Relaxed structures from a DFT study of the Si vacancy at the Si core of the basal 30° Shockley partial in SiC (P63mc)

They can include metastable forms and reference structures, such as a clean host or a free molecule. Learned potentials proposed many of the starting structures, and made any amorphous part.

The defect in the dipole's cell (C448Si447, charge +1, net moment 1 μB), relaxed in r2SCAN:
895
Lattice="19.1785 -20.1684 -0.681 18.2296 20.1684 0.7312 0 0 12.3107" pbc="T T T"
C 20.722 -0.309 0.03
Si 11.868 0.264 0.05
Si 17.146 0.312 0.041
Si 20.823 -2.198 0.146
C 15.397 -0.33 0.094
C 17.27 -17.957 0.182
Si 20.836 -17.332 0.189
C 20.887 -15.442 0.244
C 20.9 -5.35 0.249
Si 19.107 -4.728 0.235
C 19.058 -2.832 0.167
C 24.451 -2.789 0.201
Si 15.492 -2.219 0.198
Si 26.236 -2.154 0.234
C 15.554 -15.434 0.278
Si 19.115 -14.808 0.254
C 19.141 -12.913 0.287
C 24.502 -12.926 0.312
Si 15.587 -12.287 0.322
Si 20.927 -12.289 0.289
C 15.592 -10.404 0.324
C 20.933 -10.397 0.303
Si 17.37 -9.771 0.302
Si 22.715 -9.762 0.324
C 17.362 -7.879 0.287
C 22.707 -7.859 0.32
Si 15.582 -7.261 0.301
Si 20.919 -7.243 0.287
C 15.563 -5.376 0.275
Si 13.782 -4.756 0.314
Si 24.478 -4.694 0.285
C 13.743 -2.863 0.279
Si 10.249 -2.319 0.338
C 13.807 -12.905 0.362
C 10.256 -10.396 0.429
C 26.288 -10.403 0.384
Si 12.036 -9.776 0.376
Si 28.071 -9.771 0.449
C 12.033 -7.895 0.358
Si 10.252 -7.286 0.419
Si 26.285 -7.216 0.393
C 10.249 -5.415 0.423
C 26.283 -5.3 0.362
C 28.067 -7.856 0.474
Si 8.478 -4.786 0.496
Si 29.89 -4.702 0.534
C 8.486 -2.908 0.535
C 31.669 -5.347 0.587
C 29.927 -2.796 0.584
Si 4.997 -2.222 0.648
Si 8.666 0.247 0.591
C 3.218 -2.845 0.661
Si 31.746 -2.194 0.671
C 5.072 -0.328 0.746
C 31.873 -0.296 0.798
Si 3.324 0.312 0.772
Si 35.42 0.322 0.826
Si 30.149 0.38 0.868
C 3.424 2.202 0.869
Si 7.05 2.787 0.936
C 8.847 2.114 0.989
C 30.221 2.253 1
Si 33.745 2.848 0.95
C 7.09 4.685 0.994
Si 5.303 5.338 0.962
Si 7.112 7.859 1.039
Si 28.498 2.914 1.149
Si 10.698 5.296 1.122
Si 32.023 5.377 1.064
C 10.69 7.212 1.123
C 28.482 4.788 1.165
C 26.709 7.286 1.238
Si 12.472 7.852 1.206
Si 28.486 7.901 1.175
C 12.464 9.754 1.214
Si 24.926 10.398 1.23
C 24.928 12.278 1.224
Si 12.471 12.922 1.243
C 24.99 2.263 1.329
C 12.498 4.684 1.26
C 23.18 4.753 1.332
Si 16.076 5.35 1.332
Si 26.708 5.409 1.253
C 16.052 7.246 1.285
C 21.384 7.265 1.314
Si 17.827 7.877 1.307
Si 23.153 7.896 1.29
C 17.817 9.766 1.293
C 23.149 9.774 1.268
Si 14.248 10.39 1.26
Si 19.595 10.4 1.294
C 14.251 12.292 1.278
C 19.602 12.293 1.299
Si 17.826 12.915 1.306
Si 23.158 12.908 1.27
C 17.85 14.805 1.334
C 23.173 14.791 1.3
Si 16.079 15.438 1.331
Si 21.409 15.431 1.334
C 14.341 2.189 1.428
C 19.707 2.216 1.44
Si 12.524 2.785 1.357
Si 17.916 2.838 1.435
Si 23.213 2.869 1.387
C 17.866 4.726 1.364
Si 21.4 5.375 1.351
C 16.128 17.335 1.39
Si 17.921 17.963 1.409
Si 19.809 0.322 1.549
Si 25.137 0.393 1.504
C 17.999 19.859 1.487
C 18.063 -0.321 1.584
C 23.385 -0.286 1.551
Si 14.453 0.298 1.606
C 19.93 -17.959 1.713
Si 18.169 -17.327 1.73
C 16.396 -2.846 1.737
C 21.741 -2.816 1.705
Si 18.152 -2.21 1.693
Si 23.513 -2.173 1.706
C 12.664 -0.352 1.698
C 18.216 -15.439 1.787
Si 16.45 -14.803 1.817
Si 21.794 -14.815 1.793
C 21.819 -12.915 1.826
Si 18.254 -12.288 1.832
Si 23.607 -12.294 1.849
C 18.26 -10.401 1.839
Si 20.039 -9.767 1.838
C 14.694 -7.882 1.848
C 20.031 -7.87 1.827
Si 18.248 -7.252 1.819
C 18.227 -5.364 1.784
C 23.586 -5.329 1.825
Si 16.442 -4.739 1.796
Si 21.785 -4.714 1.782
C 27.195 -2.728 1.834
Si 12.828 -2.235 1.81
C 16.472 -12.912 1.851
Si 12.923 -12.278 1.912
C 12.926 -10.402 1.906
C 23.61 -10.395 1.869
Si 14.702 -9.772 1.866
Si 25.394 -9.762 1.914
C 25.388 -7.847 1.921
Si 12.913 -7.267 1.884
Si 23.599 -7.23 1.864
C 12.894 -5.381 1.869
Si 11.113 -4.759 1.945
Si 27.188 -4.664 1.912
Si 9.364 -9.776 1.976
C 9.362 -7.902 1.963
Si 7.589 -7.277 2.023
Si 28.965 -7.227 2.03
C 7.597 -5.402 2.045
C 28.973 -5.317 2.043
C 11.067 -2.833 1.952
Si 5.838 -4.751 2.104
Si 32.578 -4.72 2.15
Si 7.665 -2.26 2.116
Si 29.013 -2.146 2.113
C 5.875 -2.857 2.161
C 32.621 -2.82 2.211
Si 2.346 -2.209 2.211
C 7.826 -0.368 2.195
Si 34.425 -2.201 2.253
C 2.417 -0.314 2.288
C 34.506 -0.304 2.349
Si 0.666 0.319 2.308
Si 6.025 0.286 2.275
C 29.302 -0.294 2.351
Si 32.748 0.333 2.381
C 6.125 2.174 2.442
Si 4.344 2.819 2.425
C 32.843 2.22 2.482
C 4.394 4.713 2.484
Si 9.781 2.726 2.62
Si 31.099 2.868 2.557
C 9.791 4.645 2.625
C 31.125 4.75 2.608
Si 8.001 5.308 2.558
C 8.008 7.222 2.583
C 27.6 2.44 2.699
Si 29.368 5.405 2.693
C 29.374 7.283 2.702
Si 9.793 7.848 2.652
C 9.787 9.755 2.678
Si 11.569 10.392 2.743
Si 25.825 2.89 2.85
C 25.825 4.778 2.811
Si 13.395 5.329 2.801
C 13.375 7.231 2.761
C 24.043 7.278 2.827
Si 15.153 7.866 2.812
Si 25.817 7.901 2.782
C 15.143 9.76 2.806
C 20.485 9.771 2.831
C 25.815 9.773 2.761
Si 16.924 10.395 2.829
Si 22.261 10.402 2.811
C 11.568 12.302 2.767
C 16.929 12.293 2.84
C 22.267 12.29 2.811
Si 15.151 12.916 2.826
Si 20.494 12.915 2.838
C 11.607 2.135 2.899
C 22.355 2.231 2.947
C 15.191 4.713 2.871
C 20.526 4.737 2.902
Si 18.743 5.362 2.896
Si 24.047 5.394 2.856
C 18.72 7.256 2.853
Si 20.492 7.886 2.85
C 15.174 14.81 2.854
C 20.515 14.801 2.867
Si 18.748 15.436 2.883
C 18.792 17.33 2.938
C 17.039 2.206 2.984
Si 15.239 2.824 2.956
Si 20.573 2.849 2.965
C 15.406 -0.335 3.137
C 20.706 -0.31 3.105
C 25.893 -0.286 3.072
Si 17.151 0.311 3.097
Si 22.452 0.337 3.067
C 19.053 -2.833 3.246
Si 20.817 -2.199 3.223
C 17.268 -17.956 3.257
Si 20.837 -17.333 3.264
C 20.888 -15.442 3.321
Si 19.116 -14.808 3.331
C 15.564 -5.376 3.349
C 20.898 -5.352 3.326
Si 19.105 -4.728 3.313
C 13.744 -2.868 3.335
C 24.449 -2.78 3.28
Si 15.492 -2.223 3.263
Si 26.252 -2.114 3.315
Si 11.793 0.254 3.298
C 15.552 -15.433 3.354
C 13.806 -12.904 3.439
C 19.142 -12.913 3.365
C 24.5 -12.923 3.39
Si 15.587 -12.286 3.398
Si 20.927 -12.289 3.366
C 15.592 -10.404 3.399
C 20.933 -10.397 3.38
Si 17.37 -9.771 3.379
Si 22.714 -9.763 3.401
C 12.033 -7.895 3.435
C 17.363 -7.879 3.362
C 22.706 -7.861 3.397
Si 15.583 -7.261 3.377
Si 20.918 -7.244 3.364
C 26.282 -5.301 3.441
Si 13.783 -4.758 3.386
Si 24.48 -4.691 3.364
C 10.256 -10.394 3.505
C 26.288 -10.403 3.462
Si 12.036 -9.775 3.452
Si 28.071 -9.77 3.527
Si 10.252 -7.288 3.486
Si 26.285 -7.215 3.471
C 10.248 -5.418 3.493
C 28.067 -7.855 3.551
Si 8.476 -4.791 3.585
Si 29.886 -4.693 3.613
C 8.474 -2.918 3.646
Si 10.229 -2.317 3.599
C 31.665 -5.343 3.665
C 3.219 -2.845 3.732
C 29.915 -2.783 3.669
Si 4.999 -2.222 3.717
Si 31.73 -2.18 3.752
C 5.081 -0.327 3.789
Si 3.328 0.312 3.829
Si 8.594 0.262 3.841
C 31.809 -0.284 3.895
Si 35.416 0.323 3.9
C 3.427 2.202 3.943
Si 30.025 0.38 3.956
Si 7.036 2.802 4.021
Si 33.741 2.849 4.026
Si 5.3 5.343 4.04
C 8.812 2.138 4.085
C 30.196 2.248 4.096
C 7.082 4.695 4.074
Si 32.021 5.377 4.141
Si 7.111 7.859 4.117
C 10.219 -0.507 4.161
Si 28.471 2.914 4.241
C 28.479 4.796 4.244
Si 10.7 5.296 4.197
C 10.691 7.212 4.199
C 12.503 4.688 4.331
Si 26.707 5.412 4.327
C 26.708 7.29 4.314
Si 12.473 7.852 4.283
Si 28.485 7.903 4.25
C 12.464 9.754 4.292
C 23.149 9.775 4.345
Si 14.247 10.391 4.338
Si 24.926 10.399 4.306
C 24.929 12.28 4.3
Si 12.469 12.925 4.32
Si 23.158 12.909 4.345
C 24.979 2.261 4.421
Si 12.537 2.795 4.428
C 17.864 4.725 4.443
C 23.177 4.755 4.412
Si 16.075 5.349 4.41
Si 21.399 5.376 4.429
C 16.051 7.246 4.363
C 21.382 7.266 4.392
Si 17.826 7.877 4.385
Si 23.152 7.897 4.367
C 17.817 9.766 4.371
Si 19.595 10.4 4.371
C 14.25 12.294 4.356
C 19.602 12.293 4.377
Si 17.826 12.916 4.384
C 17.85 14.806 4.412
C 23.173 14.791 4.372
Si 16.079 15.439 4.408
Si 21.409 15.431 4.409
C 14.358 2.191 4.5
C 19.704 2.215 4.52
Si 17.914 2.836 4.514
Si 23.209 2.871 4.469
C 16.127 17.335 4.464
Si 17.92 17.964 4.485
C 23.328 -0.292 4.63
Si 19.798 0.32 4.628
Si 25.062 0.374 4.573
C 17.996 19.859 4.564
C 18.045 -0.32 4.665
Si 14.538 0.297 4.668
C 19.933 -17.96 4.789
Si 18.169 -17.328 4.805
C 16.385 -2.843 4.815
C 21.731 -2.822 4.782
Si 18.144 -2.21 4.771
Si 23.498 -2.176 4.781
C 12.849 -0.367 4.755
C 18.216 -15.439 4.864
Si 16.449 -14.803 4.894
Si 21.79 -14.811 4.871
C 16.471 -12.911 4.928
C 21.817 -12.913 4.904
Si 18.253 -12.288 4.909
Si 23.606 -12.294 4.927
C 18.26 -10.401 4.917
C 23.61 -10.396 4.947
Si 14.708 -9.776 4.944
Si 20.039 -9.767 4.916
C 14.706 -7.894 4.926
C 20.03 -7.871 4.905
Si 18.246 -7.252 4.896
Si 23.598 -7.232 4.94
C 12.928 -5.42 4.946
C 18.223 -5.363 4.862
C 23.583 -5.333 4.9
Si 16.436 -4.738 4.874
Si 21.782 -4.718 4.859
C 27.194 -2.731 4.915
Si 12.874 -2.262 4.884
Si 12.925 -12.273 4.988
C 12.928 -10.398 4.983
Si 25.394 -9.762 4.991
C 9.365 -7.893 5.041
C 25.388 -7.848 4.999
Si 12.93 -7.286 4.962
Si 11.154 -4.838 5.019
Si 27.186 -4.661 4.988
C 11.168 -3.009 5.022
Si 9.365 -9.772 5.054
Si 7.588 -7.279 5.102
Si 28.965 -7.226 5.107
C 7.589 -5.407 5.125
C 28.972 -5.316 5.121
Si 5.828 -4.757 5.182
Si 32.579 -4.72 5.224
C 5.842 -2.871 5.24
Si 7.602 -2.252 5.198
Si 29.014 -2.143 5.211
C 32.626 -2.821 5.281
Si 2.353 -2.209 5.287
Si 34.427 -2.2 5.326
C 7.614 -0.359 5.295
C 2.435 -0.313 5.363
C 34.509 -0.304 5.418
Si 0.673 0.318 5.383
Si 5.928 0.303 5.366
Si 32.753 0.335 5.442
C 29.138 -0.255 5.492
C 6.1 2.188 5.522
Si 4.334 2.831 5.505
C 32.843 2.223 5.556
Si 31.097 2.868 5.628
C 4.388 4.721 5.562
Si 8.003 5.309 5.635
Si 9.8 2.739 5.687
C 9.797 4.652 5.702
C 31.126 4.752 5.684
C 8.008 7.222 5.661
Si 9.793 7.848 5.729
C 27.581 2.368 5.788
Si 29.373 5.42 5.764
C 13.374 7.229 5.839
C 29.376 7.293 5.777
C 9.787 9.755 5.755
C 25.816 9.777 5.838
Si 11.569 10.392 5.821
C 11.568 12.302 5.845
C 10.244 -0.516 5.901
Si 25.83 2.934 5.918
C 25.819 4.798 5.889
Si 13.393 5.325 5.882
Si 24.047 5.404 5.933
C 18.721 7.256 5.931
C 24.041 7.284 5.905
Si 15.153 7.866 5.89
Si 20.492 7.886 5.928
Si 25.816 7.905 5.858
C 15.142 9.76 5.883
C 20.485 9.771 5.909
Si 16.924 10.395 5.906
Si 22.261 10.403 5.889
C 16.93 12.292 5.917
C 22.268 12.291 5.889
Si 15.151 12.916 5.904
Si 20.495 12.916 5.916
C 15.175 14.81 5.931
C 20.517 14.802 5.944
C 11.638 2.154 5.958
C 22.354 2.231 6.03
Si 15.235 2.823 6.037
Si 20.572 2.85 6.045
C 15.19 4.713 5.952
C 20.526 4.737 5.98
Si 18.743 5.362 5.974
Si 18.749 15.437 5.96
C 18.795 17.332 6.014
C 25.936 -0.286 6.094
Si 27.576 0.551 6.138
C 17.037 2.206 6.067
C 15.398 -0.331 6.249
C 20.699 -0.313 6.189
Si 11.869 0.264 6.205
Si 17.147 0.311 6.197
Si 22.439 0.338 6.15
C 17.269 -17.956 6.333
Si 20.836 -17.332 6.343
C 19.051 -2.835 6.322
Si 20.814 -2.201 6.301
C 15.553 -15.433 6.431
C 20.887 -15.442 6.399
Si 19.115 -14.808 6.408
C 19.141 -12.913 6.442
Si 20.926 -12.289 6.444
C 17.363 -7.878 6.442
Si 20.918 -7.245 6.442
C 15.563 -5.376 6.43
C 20.897 -5.353 6.404
Si 19.104 -4.73 6.39
Si 24.471 -4.699 6.441
C 13.743 -2.863 6.434
C 24.428 -2.801 6.356
Si 15.492 -2.219 6.354
Si 26.201 -2.142 6.371
C 13.806 -12.903 6.516
C 24.502 -12.926 6.468
Si 15.587 -12.286 6.477
C 15.593 -10.403 6.479
C 20.932 -10.397 6.458
C 26.288 -10.403 6.539
Si 12.037 -9.774 6.531
Si 17.37 -9.771 6.457
Si 22.714 -9.763 6.479
C 12.033 -7.894 6.513
C 22.706 -7.86 6.475
Si 15.583 -7.26 6.456
Si 26.284 -7.214 6.548
C 26.279 -5.299 6.518
Si 13.782 -4.756 6.469
Si 10.249 -2.319 6.494
C 10.258 -10.393 6.583
Si 28.071 -9.77 6.604
C 28.066 -7.854 6.628
Si 10.253 -7.286 6.574
C 10.249 -5.415 6.578
C 31.671 -5.348 6.742
Si 8.478 -4.786 6.651
Si 29.894 -4.699 6.688
C 8.486 -2.908 6.691
C 29.936 -2.798 6.742
Si 8.666 0.247 6.747
C 3.218 -2.845 6.816
Si 4.997 -2.222 6.803
Si 31.752 -2.191 6.827
C 5.072 -0.328 6.901
Si 3.324 0.312 6.926
C 31.875 -0.295 6.968
Si 30.142 0.348 7.033
Si 35.417 0.322 6.973
C 3.424 2.202 7.024
C 8.847 2.114 7.144
Si 7.05 2.787 7.091
Si 33.743 2.848 7.1
C 7.09 4.685 7.149
Si 5.304 5.338 7.117
C 30.202 2.245 7.167
Si 32.021 5.379 7.216
Si 7.112 7.859 7.195
Si 28.482 2.974 7.295
C 28.49 4.826 7.32
Si 10.698 5.296 7.277
C 10.69 7.212 7.278
Si 28.487 7.905 7.329
C 12.498 4.683 7.416
Si 26.709 5.424 7.402
C 16.052 7.246 7.441
C 26.708 7.297 7.392
Si 12.472 7.852 7.361
Si 23.152 7.899 7.445
C 12.464 9.754 7.369
C 17.817 9.766 7.448
C 23.149 9.776 7.424
Si 14.248 10.39 7.415
Si 19.595 10.4 7.449
Si 24.926 10.399 7.385
C 14.252 12.292 7.433
C 24.928 12.279 7.38
Si 12.472 12.923 7.398
Si 23.158 12.908 7.425
C 24.997 2.254 7.493
Si 12.524 2.785 7.512
Si 23.219 2.869 7.545
C 17.865 4.726 7.521
C 23.182 4.754 7.489
Si 16.076 5.35 7.487
Si 21.401 5.375 7.507
C 21.384 7.265 7.47
Si 17.827 7.877 7.462
C 19.602 12.293 7.454
Si 17.826 12.915 7.461
C 17.85 14.806 7.489
C 23.173 14.791 7.455
Si 16.079 15.439 7.485
Si 21.409 15.431 7.489
C 16.127 17.336 7.54
Si 25.07 0.358 7.63
C 14.341 2.189 7.583
C 19.706 2.216 7.599
Si 17.916 2.838 7.593
Si 17.92 17.964 7.561
C 17.997 19.859 7.637
C 18.061 -0.322 7.745
C 23.345 -0.297 7.714
Si 19.806 0.321 7.711
Si 14.453 0.298 7.762
C 19.93 -17.959 7.867
Si 18.169 -17.328 7.882
C 18.216 -15.439 7.941
Si 21.793 -14.815 7.948
C 18.226 -5.364 7.941
Si 21.781 -4.719 7.938
C 16.395 -2.846 7.893
C 21.73 -2.822 7.862
Si 18.15 -2.211 7.85
Si 23.498 -2.184 7.86
C 12.664 -0.352 7.853
Si 16.45 -14.803 7.971
C 16.471 -12.912 8.006
C 21.819 -12.916 7.981
Si 18.253 -12.288 7.987
Si 23.607 -12.294 8.004
C 18.26 -10.401 7.995
C 23.61 -10.396 8.024
Si 14.703 -9.77 8.022
Si 20.039 -9.767 7.994
C 14.695 -7.881 8.004
C 20.031 -7.871 7.983
Si 12.913 -7.266 8.04
Si 18.248 -7.252 7.975
Si 23.597 -7.232 8.019
C 12.894 -5.38 8.025
C 23.581 -5.335 7.981
Si 16.441 -4.739 7.952
C 27.206 -2.719 7.981
Si 12.829 -2.235 7.966
Si 12.926 -12.273 8.067
C 12.928 -10.398 8.061
Si 9.364 -9.776 8.132
Si 25.394 -9.762 8.069
C 9.362 -7.901 8.119
C 25.388 -7.848 8.076
Si 11.113 -4.759 8.1
Si 27.191 -4.659 8.061
C 11.067 -2.833 8.107
Si 7.589 -7.277 8.178
Si 28.966 -7.227 8.184
C 7.597 -5.402 8.201
C 28.975 -5.318 8.198
Si 5.837 -4.751 8.259
Si 32.582 -4.724 8.303
C 5.875 -2.857 8.316
Si 7.664 -2.26 8.272
Si 29.053 -2.164 8.281
C 32.632 -2.825 8.364
Si 2.346 -2.209 8.365
Si 34.433 -2.202 8.407
C 7.825 -0.368 8.35
C 2.417 -0.314 8.442
Si 6.024 0.286 8.43
C 34.524 -0.306 8.502
Si 0.665 0.319 8.461
Si 32.773 0.331 8.527
Si 27.646 0.551 8.508
C 29.283 -0.293 8.584
C 6.124 2.174 8.597
C 32.85 2.221 8.634
Si 4.344 2.819 8.581
C 4.394 4.713 8.639
Si 31.105 2.869 8.7
Si 8.001 5.308 8.713
C 8.008 7.221 8.739
Si 9.78 2.726 8.775
C 9.791 4.645 8.78
C 31.128 4.752 8.762
Si 29.375 5.421 8.846
Si 9.793 7.848 8.807
C 9.787 9.755 8.833
C 27.625 2.37 8.865
C 13.375 7.231 8.916
C 29.377 7.294 8.861
Si 25.817 7.904 8.937
C 25.816 9.775 8.917
Si 11.569 10.391 8.898
C 11.569 12.301 8.922
Si 25.855 2.926 8.991
C 15.191 4.713 9.027
C 25.829 4.792 8.962
Si 13.395 5.329 8.957
Si 24.053 5.4 9.009
C 18.721 7.255 9.009
C 24.044 7.282 8.982
Si 15.154 7.866 8.967
Si 20.492 7.886 9.006
C 15.143 9.759 8.961
C 20.485 9.771 8.987
Si 16.925 10.395 8.984
Si 22.261 10.403 8.967
C 16.931 12.292 8.995
C 22.267 12.29 8.967
Si 15.152 12.915 8.981
Si 20.494 12.915 8.994
C 15.177 14.808 9.009
C 20.515 14.802 9.022
Si 18.748 15.436 9.037
C 11.607 2.135 9.054
C 17.038 2.206 9.14
C 22.36 2.23 9.106
Si 15.238 2.824 9.111
Si 20.575 2.849 9.122
C 20.528 4.736 9.058
Si 18.744 5.362 9.052
C 18.792 17.33 9.092
C 26.073 -0.245 9.196
Si 22.456 0.338 9.231
C 15.406 -0.335 9.295
C 20.712 -0.311 9.273
Si 17.15 0.311 9.256
C 17.272 -17.957 9.412
Si 20.837 -17.333 9.419
C 19.054 -2.833 9.404
C 24.452 -2.787 9.429
Si 15.492 -2.223 9.419
Si 20.818 -2.2 9.382
C 15.555 -15.433 9.509
C 20.888 -15.442 9.476
Si 19.115 -14.808 9.486
C 19.141 -12.913 9.52
C 24.499 -12.923 9.545
Si 20.926 -12.289 9.522
C 20.932 -10.397 9.535
Si 17.37 -9.771 9.534
C 17.363 -7.879 9.518
Si 15.583 -7.261 9.533
Si 20.918 -7.244 9.521
C 15.564 -5.376 9.505
C 20.898 -5.352 9.484
Si 13.783 -4.758 9.542
Si 19.105 -4.729 9.47
Si 24.479 -4.693 9.516
C 13.744 -2.868 9.491
Si 26.237 -2.128 9.45
Si 11.792 0.254 9.454
C 13.807 -12.902 9.594
Si 15.588 -12.286 9.553
C 15.593 -10.403 9.554
C 26.288 -10.403 9.617
Si 12.037 -9.775 9.608
Si 22.714 -9.764 9.558
C 12.033 -7.894 9.59
C 22.706 -7.861 9.554
Si 10.253 -7.288 9.642
Si 26.285 -7.215 9.624
C 10.248 -5.418 9.648
C 26.283 -5.3 9.592
C 10.257 -10.393 9.663
Si 28.071 -9.771 9.681
C 28.067 -7.856 9.705
Si 8.476 -4.791 9.74
C 31.673 -5.352 9.82
Si 29.896 -4.709 9.768
C 8.474 -2.918 9.801
C 29.94 -2.809 9.825
Si 10.229 -2.317 9.754
C 3.218 -2.844 9.888
Si 4.998 -2.222 9.872
Si 31.756 -2.193 9.91
C 5.08 -0.327 9.944
Si 3.327 0.311 9.984
Si 8.593 0.261 9.996
C 31.88 -0.296 10.059
Si 35.426 0.322 10.055
Si 30.15 0.36 10.1
C 3.427 2.201 10.098
C 8.812 2.138 10.241
C 30.222 2.241 10.248
Si 7.036 2.802 10.176
Si 33.748 2.85 10.178
C 7.082 4.695 10.229
Si 5.3 5.343 10.195
C 10.218 -0.508 10.316
Si 32.024 5.38 10.293
Si 7.111 7.859 10.272
Si 28.504 2.94 10.365
C 28.489 4.8 10.404
Si 10.7 5.296 10.352
C 10.69 7.212 10.355
Si 12.473 7.852 10.438
Si 28.487 7.905 10.409
C 12.464 9.754 10.447
C 12.503 4.688 10.487
Si 26.713 5.416 10.48
C 16.052 7.245 10.518
C 21.385 7.265 10.547
C 26.71 7.291 10.47
Si 17.827 7.876 10.54
Si 23.153 7.897 10.522
C 17.817 9.766 10.526
C 23.15 9.775 10.502
Si 14.248 10.389 10.493
Si 19.595 10.399 10.527
Si 24.926 10.399 10.463
C 14.253 12.291 10.511
C 19.602 12.292 10.532
C 24.929 12.28 10.457
Si 12.473 12.92 10.475
Si 17.827 12.915 10.539
Si 23.158 12.909 10.501
C 23.173 14.791 10.528
C 25.005 2.267 10.564
Si 12.537 2.795 10.584
Si 23.22 2.872 10.619
C 17.864 4.725 10.598
C 23.184 4.754 10.565
Si 16.075 5.348 10.565
Si 21.403 5.375 10.584
C 17.851 14.805 10.568
Si 16.081 15.437 10.564
Si 21.409 15.431 10.564
C 16.13 17.334 10.621
Si 17.922 17.963 10.641
Si 25.124 0.389 10.689
C 14.357 2.191 10.655
C 19.705 2.215 10.675
Si 17.914 2.836 10.67
C 18.002 19.859 10.72
C 18.047 -0.319 10.823
C 23.395 -0.29 10.787
Si 14.537 0.297 10.824
Si 19.802 0.321 10.789
C 19.933 -17.96 10.945
C 21.743 -2.817 10.938
Si 18.145 -2.209 10.928
Si 23.516 -2.181 10.936
C 12.848 -0.367 10.91
Si 18.17 -17.329 10.962
C 18.216 -15.44 11.02
Si 16.45 -14.803 11.05
Si 21.79 -14.811 11.027
C 18.224 -5.363 11.019
Si 16.437 -4.737 11.03
Si 21.786 -4.716 11.014
C 16.386 -2.842 10.972
Si 12.874 -2.262 11.04
C 16.471 -12.911 11.084
C 21.817 -12.913 11.059
Si 12.925 -12.276 11.146
Si 18.253 -12.288 11.065
Si 23.606 -12.294 11.083
C 12.928 -10.4 11.139
C 18.26 -10.401 11.072
C 23.61 -10.395 11.103
Si 14.708 -9.777 11.1
Si 20.039 -9.767 11.072
Si 25.394 -9.761 11.147
C 14.705 -7.895 11.081
C 20.03 -7.87 11.061
Si 12.93 -7.287 11.118
Si 18.246 -7.252 11.053
Si 23.599 -7.23 11.096
C 12.928 -5.42 11.102
C 23.586 -5.331 11.057
Si 27.188 -4.668 11.139
C 27.199 -2.732 11.064
Si 9.365 -9.772 11.21
C 9.364 -7.894 11.197
C 25.389 -7.847 11.154
Si 11.154 -4.838 11.175
C 11.168 -3.009 11.177
Si 7.588 -7.279 11.258
Si 28.965 -7.23 11.262
C 7.589 -5.407 11.281
C 28.973 -5.322 11.276
Si 5.828 -4.757 11.338
Si 29.029 -2.181 11.346
Si 32.582 -4.726 11.382
C 5.842 -2.87 11.396
C 32.633 -2.828 11.444
Si 7.601 -2.252 11.353
Si 2.354 -2.209 11.444
C 7.614 -0.359 11.45
Si 34.434 -2.203 11.486
C 2.436 -0.314 11.52
Si 0.674 0.317 11.541
Si 5.928 0.302 11.521
C 29.181 -0.276 11.59
C 34.53 -0.307 11.581
Si 32.787 0.335 11.599
C 6.1 2.188 11.678
C 32.857 2.222 11.712
Si 4.333 2.831 11.661
C 4.388 4.721 11.717
Si 9.799 2.739 11.843
Si 31.118 2.875 11.776
C 31.132 4.754 11.838
Si 8.003 5.309 11.79
C 8.008 7.222 11.817
C 27.603 2.328 11.93
C 9.797 4.652 11.857
Si 29.376 5.412 11.922
C 29.376 7.287 11.938
Si 9.793 7.847 11.885
C 9.787 9.755 11.911
Si 27.629 0.535 11.954
C 25.829 4.788 12.041
Si 13.393 5.325 12.038
C 13.374 7.229 11.995
Si 15.153 7.865 12.045
Si 25.818 7.902 12.015
C 15.143 9.759 12.039
C 25.817 9.775 11.994
Si 11.569 10.391 11.976
Si 22.261 10.403 12.045
C 11.569 12.3 12
C 22.268 12.291 12.045
C 10.244 -0.516 12.056
C 11.638 2.154 12.114
Si 25.831 2.928 12.078
C 15.19 4.713 12.107
C 20.529 4.736 12.134
Si 18.744 5.362 12.129
Si 24.051 5.399 12.088
C 18.721 7.256 12.086
C 24.045 7.28 12.06
Si 20.493 7.886 12.083
C 20.486 9.771 12.065
Si 16.924 10.394 12.062
C 16.93 12.291 12.073
Si 15.152 12.914 12.059
Si 20.495 12.915 12.071
C 15.177 14.807 12.088
C 20.517 14.802 12.1
Si 18.749 15.436 12.116
C 17.036 2.206 12.221
C 22.361 2.231 12.177
Si 15.235 2.823 12.192
Si 20.576 2.849 12.197
C 18.796 17.331 12.171
C 26.063 -0.262 12.307
Si 22.472 0.34 12.303
